Relaxed surfaces of Bi6Sm5 (P4/nmm)

Miller indices refer to the conventional cell with roughly a = 4.5 Å, c = 34.4 Å. A slab's termination, or an adsorbate's site, needn't be the most stable one. Unless it was free, the lattice is the bulk crystal's, which may come from another functional.

A (001) slab (12 Bi and 10 Sm atoms), relaxed in r2SCAN+rVV10 with the first 14 atoms held:
22
Lattice="4.5339 0 0 0 4.5339 0 0 0 47.1212" pbc="T T F"
Bi 3.4 3.4 13.699
Sm 1.133 1.133 13.785
Bi 1.133 1.133 16.947
Sm 3.4 3.4 16.898
Sm 1.133 1.133 20.124
Bi 3.4 3.4 20.104
Bi 1.133 1.133 23.31
Sm 3.4 3.4 23.298
Sm 1.133 1.133 26.501
Bi 3.4 3.4 26.489
Bi 1.133 1.133 29.695
Sm 3.4 3.4 29.674
Sm 1.133 1.133 32.901
Bi 3.4 3.4 32.851
Bi 3.4 1.133 7.704
Bi 1.133 3.4 7.704
Sm 3.4 3.4 10.433
Bi 1.133 1.133 10.656
Bi 1.133 1.133 36.055
Sm 3.4 3.4 36.072
Sm 1.133 1.133 39.138
Bi 3.4 3.4 39.36

A (001) slab (24 Bi and 20 Sm atoms), relaxed in r2SCAN+rVV10:
44
Lattice="4.5339 0 0 0 9.0679 0 0 0 49.7989" pbc="T T F"
Bi 3.4 5.145 7.396
Bi 1.133 7.152 7.506
Bi 1.133 3.489 10.46
Sm 3.4 5.784 10.507
Bi 1.133 8.103 10.473
Sm 3.4 1.338 10.678
Bi 3.4 1.156 13.749
Sm 1.133 3.466 13.699
Bi 3.4 5.705 13.732
Sm 1.133 7.941 13.761
Sm 3.4 1.156 16.939
Bi 1.133 3.413 16.904
Sm 3.4 5.678 16.932
Bi 1.133 7.951 16.92
Bi 3.4 1.139 20.117
Sm 1.133 3.405 20.112
Bi 3.4 5.673 20.11
Sm 1.133 7.941 20.119
Sm 3.4 1.135 23.308
Bi 1.133 3.402 23.3
Sm 3.4 5.669 23.305
Bi 1.133 7.936 23.304
Bi 3.4 1.132 26.499
Sm 1.133 3.399 26.491
Bi 3.4 5.666 26.494
Sm 1.133 7.933 26.493
Sm 3.4 1.129 29.687
Bi 1.133 3.395 29.682
Sm 3.4 5.661 29.68
Bi 1.133 7.928 29.689
Bi 3.4 1.121 32.894
Sm 1.133 3.377 32.86
Bi 3.4 5.651 32.879
Sm 1.133 7.924 32.867
Sm 3.4 5.661 36.037
Sm 3.4 1.068 36.1
Bi 1.133 3.378 36.05
Bi 1.133 7.897 36.067
Sm 1.133 3.196 39.121
Bi 3.4 1.045 39.339
Bi 3.4 5.498 39.325
Sm 1.133 7.818 39.291
Bi 3.4 6.45 42.293
Bi 1.133 8.457 42.403
